Relaxed structures: F-43m ZnTe(110) on Pnma SrZnO2(001)

4 cells of ZnTe(110) on 5 of SrZnO2(001), with [001] along [100]; the film is strained by −3.2% and −4.8% in the plane and +3.4% along its normal. The learned potential PET-MAD placed the film on the substrate, for up to three pairs of terminations. DFT then relaxed up to 6 Å on each side of the interface, with the rest of the substrate held and the rest of the film rigid, and the same atoms of each slab alone.

The interface (80 O, 40 Sr, 36 Te and 76 Zn atoms), relaxed in r2SCAN+rVV10:
232
Lattice="0 5.7911 0 -16.6646 0 0 0 0 56" pbc="T T F"
O -14.164 4.408 7.411
O -10.831 4.408 7.411
O -7.499 4.408 7.411
O -4.166 4.408 7.411
O -0.833 4.408 7.411
Zn -15.831 3.937 8.11
Zn -12.498 3.937 8.11
Zn -9.165 3.937 8.11
Zn -5.832 3.937 8.11
Zn -2.499 3.937 8.11
Sr -14.165 0.884 8.364
Sr -10.832 0.884 8.364
Sr -7.499 0.884 8.364
Sr -4.166 0.884 8.364
Sr -0.833 0.884 8.364
O -15.832 2.442 9.41
O -12.499 2.442 9.41
O -9.166 2.442 9.41
O -5.834 2.442 9.41
O -2.501 2.442 9.41
O -15.833 5.423 9.734
O -12.5 5.423 9.734
O -9.167 5.423 9.734
O -5.834 5.423 9.734
O -2.501 5.423 9.734
Sr -14.165 3.903 10.849
Sr -10.832 3.903 10.849
Sr -7.499 3.903 10.849
Sr -4.166 3.903 10.849
Sr -0.833 3.903 10.849
Zn -15.83 1.105 10.972
Zn -12.497 1.105 10.972
Zn -9.165 1.105 10.972
Zn -5.832 1.105 10.972
Zn -2.499 1.105 10.972
O -14.164 1.493 11.948
O -10.831 1.493 11.948
O -7.498 1.493 11.948
O -4.165 1.493 11.948
O -0.832 1.493 11.948
O -15.831 4.286 12.835
O -12.498 4.286 12.835
O -9.165 4.286 12.835
O -5.833 4.286 12.835
O -2.5 4.286 12.835
Sr -15.831 1.783 13.867
Sr -12.498 1.783 13.867
Sr -9.165 1.783 13.867
Sr -5.833 1.783 13.867
Sr -2.5 1.783 13.867
Zn -14.165 4.606 13.853
Zn -10.832 4.606 13.853
Zn -7.499 4.606 13.853
Zn -4.166 4.606 13.853
Zn -0.833 4.606 13.853
O -14.165 0.29 15.122
O -10.832 0.29 15.122
O -7.499 0.29 15.122
O -4.166 0.29 15.122
O -0.833 0.29 15.122
O -14.165 3.185 15.294
O -10.832 3.185 15.294
O -7.499 3.185 15.294
O -4.166 3.185 15.294
O -0.833 3.185 15.294
Sr -15.831 4.679 16.55
Sr -12.498 4.679 16.55
Sr -9.165 4.679 16.55
Sr -5.833 4.679 16.55
Sr -2.5 4.679 16.55
Zn -14.165 1.711 16.564
Zn -10.832 1.711 16.564
Zn -7.499 1.711 16.564
Zn -4.166 1.711 16.564
Zn -0.833 1.711 16.564
O -15.831 1.391 17.581
O -12.498 1.391 17.581
O -9.165 1.391 17.581
O -5.833 1.391 17.581
O -2.5 1.391 17.581
O -14.165 4.4 18.494
O -10.832 4.4 18.494
O -7.499 4.4 18.494
O -4.166 4.4 18.494
O -0.833 4.4 18.494
Sr -14.165 1.112 19.526
Sr -10.832 1.112 19.526
Sr -7.499 1.112 19.526
Sr -4.166 1.112 19.526
Sr -0.833 1.112 19.526
Zn -15.831 4.08 19.512
Zn -12.498 4.08 19.512
Zn -9.165 4.08 19.512
Zn -5.833 4.08 19.512
Zn -2.5 4.08 19.512
O -15.831 2.606 20.781
O -12.498 2.606 20.781
O -9.165 2.606 20.781
O -5.833 2.606 20.781
O -2.5 2.606 20.781
O -15.831 5.501 20.953
O -12.498 5.501 20.953
O -9.165 5.501 20.953
O -5.833 5.501 20.953
O -2.5 5.501 20.953
Zn -15.831 1.185 22.223
Zn -12.498 1.185 22.223
Zn -9.165 1.185 22.223
Zn -5.833 1.185 22.223
Zn -2.5 1.185 22.223
Sr -14.165 4.008 22.209
Sr -10.832 4.008 22.209
Sr -7.499 4.008 22.209
Sr -4.166 4.008 22.209
Sr -0.833 4.008 22.209
O -14.165 1.505 23.24
O -10.832 1.505 23.24
O -7.499 1.505 23.24
O -4.166 1.505 23.24
O -0.833 1.505 23.24
O -9.211 4.301 24.11
O -5.833 4.308 24.098
O -2.456 4.301 24.11
O -15.821 4.296 24.199
O -12.511 4.297 24.199
Zn -7.531 4.688 25.043
Zn -4.136 4.688 25.043
Sr -5.834 1.865 25.133
Sr -9.191 1.879 25.165
Sr -2.477 1.879 25.166
Zn -14.166 4.666 25.228
Zn -10.844 4.682 25.179
Zn -0.824 4.682 25.179
Sr -15.831 1.858 25.262
Sr -12.502 1.857 25.262
O -7.546 0.374 26.252
O -4.122 0.374 26.252
O -14.166 0.354 26.503
O -10.807 0.368 26.453
O -0.861 0.368 26.453
O -7.526 3.3 26.538
O -4.141 3.3 26.538
O -14.166 3.279 26.73
O -10.806 3.29 26.688
O -0.862 3.29 26.688
Sr -5.834 4.817 27.578
Sr -9.085 4.849 27.742
Sr -2.583 4.849 27.743
Zn -7.416 1.806 27.776
Zn -4.253 1.806 27.776
Sr -15.884 4.803 27.904
Sr -12.449 4.803 27.905
Zn -14.167 1.79 28.029
Zn -10.699 1.814 27.996
Zn -0.969 1.814 27.996
O -5.834 1.164 28.507
O -15.914 1.397 28.815
O -12.419 1.397 28.815
O -8.985 1.355 28.792
O -2.683 1.355 28.792
Zn -8.24 2.158 30.487
Zn -3.427 2.158 30.487
Te -5.833 3.501 30.509
Zn -16.11 2.194 30.602
Zn -12.222 2.194 30.602
Te -10.204 3.901 30.599
Te -1.463 3.9 30.6
Te -14.166 3.95 30.619
Zn -5.833 5.032 32.602
Te -7.922 0.817 32.719
Te -3.745 0.816 32.719
Te -16.233 0.903 32.843
Te -12.098 0.903 32.843
Zn -14.165 5.177 32.924
Zn -10.032 5.151 32.889
Zn -1.634 5.15 32.889
Zn -7.868 2.2 34.969
Zn -3.797 2.2 34.969
Te -9.967 3.732 35.049
Te -1.698 3.732 35.049
Te -5.833 3.794 34.966
Zn -16.259 2.265 35.057
Zn -12.07 2.265 35.057
Te -14.165 3.754 35.067
Te -16.248 0.866 37.247
Te -12.082 0.866 37.247
Te -7.916 0.866 37.247
Te -3.749 0.866 37.247
Zn -14.166 5.136 37.247
Zn -9.999 5.136 37.247
Zn -5.833 5.136 37.247
Zn -1.667 5.136 37.247
Zn -16.249 2.241 39.472
Zn -12.083 2.241 39.472
Zn -7.916 2.241 39.472
Zn -3.75 2.241 39.472
Te -14.165 3.762 39.472
Te -9.999 3.762 39.472
Te -5.833 3.762 39.472
Te -1.666 3.762 39.472
Te -16.248 0.866 41.697
Te -12.082 0.866 41.697
Te -7.916 0.866 41.697
Te -3.749 0.866 41.697
Zn -14.166 5.136 41.697
Zn -9.999 5.136 41.697
Zn -5.833 5.136 41.697
Zn -1.667 5.136 41.697
Zn -16.248 2.264 43.877
Zn -12.082 2.264 43.877
Zn -7.916 2.264 43.877
Zn -3.75 2.264 43.877
Te -14.166 3.793 43.954
Te -9.999 3.793 43.954
Te -5.833 3.793 43.954
Te -1.667 3.793 43.954
Te -16.25 0.871 46.086
Te -12.084 0.871 46.086
Te -7.918 0.871 46.086
Te -3.752 0.871 46.086
Zn -14.167 5.114 46.258
Zn -10.001 5.114 46.258
Zn -5.835 5.114 46.258
Zn -1.668 5.114 46.258
Zn -16.255 2.739 47.832
Zn -12.089 2.739 47.832
Zn -7.923 2.739 47.832
Zn -3.757 2.739 47.832
Te -14.171 3.972 48.619
Te -10.005 3.972 48.619
Te -5.839 3.972 48.619
Te -1.673 3.972 48.619

The strained slab of F-43m ZnTe(110) alone (36 Te and 36 Zn atoms), relaxed in r2SCAN+rVV10:
72
Lattice="0 5.7911 0 -16.6646 0 0 0 0 32" pbc="T T F"
Te -14.176 3.972 6.854
Te -10.011 3.97 6.856
Te -5.842 3.971 6.856
Te -1.677 3.971 6.854
Zn -16.26 2.741 7.641
Zn -12.095 2.741 7.641
Zn -7.928 2.743 7.641
Zn -3.761 2.742 7.641
Zn -14.167 5.117 9.214
Zn -10.002 5.117 9.215
Zn -5.834 5.118 9.215
Zn -1.667 5.117 9.214
Te -16.251 0.874 9.389
Te -12.085 0.875 9.389
Te -7.92 0.874 9.389
Te -3.751 0.874 9.389
Te -14.166 3.8 11.52
Te -10 3.799 11.52
Te -5.833 3.798 11.52
Te -1.667 3.799 11.52
Zn -16.248 2.271 11.593
Zn -12.082 2.271 11.593
Zn -7.916 2.271 11.593
Zn -3.749 2.27 11.593
Te -16.246 0.874 13.774
Te -12.08 0.874 13.774
Te -7.914 0.874 13.774
Te -3.748 0.874 13.774
Zn -14.164 5.144 13.774
Zn -9.998 5.144 13.774
Zn -5.832 5.144 13.774
Zn -1.665 5.144 13.774
Zn -16.247 2.248 15.999
Zn -12.081 2.248 15.999
Zn -7.915 2.248 15.999
Zn -3.748 2.248 15.999
Te -14.163 3.77 15.999
Te -9.997 3.77 15.999
Te -5.831 3.77 15.999
Te -1.665 3.77 15.999
Te -16.246 0.874 18.224
Te -12.08 0.874 18.224
Te -7.914 0.874 18.224
Te -3.748 0.874 18.224
Zn -14.164 5.144 18.224
Zn -9.998 5.144 18.224
Zn -5.832 5.144 18.224
Zn -1.665 5.144 18.224
Zn -16.247 2.272 20.404
Zn -12.081 2.272 20.404
Zn -7.914 2.272 20.404
Zn -3.748 2.272 20.404
Te -14.164 3.801 20.481
Te -9.998 3.801 20.481
Te -5.832 3.801 20.481
Te -1.665 3.801 20.481
Te -16.248 0.879 22.613
Te -12.082 0.879 22.613
Te -7.916 0.879 22.613
Te -3.75 0.879 22.613
Zn -14.165 5.122 22.785
Zn -9.999 5.122 22.785
Zn -5.833 5.122 22.785
Zn -1.667 5.122 22.785
Zn -16.254 2.747 24.359
Zn -12.087 2.747 24.359
Zn -7.921 2.747 24.359
Zn -3.755 2.747 24.359
Te -14.169 3.98 25.146
Te -10.003 3.98 25.146
Te -5.837 3.98 25.146
Te -1.671 3.98 25.146
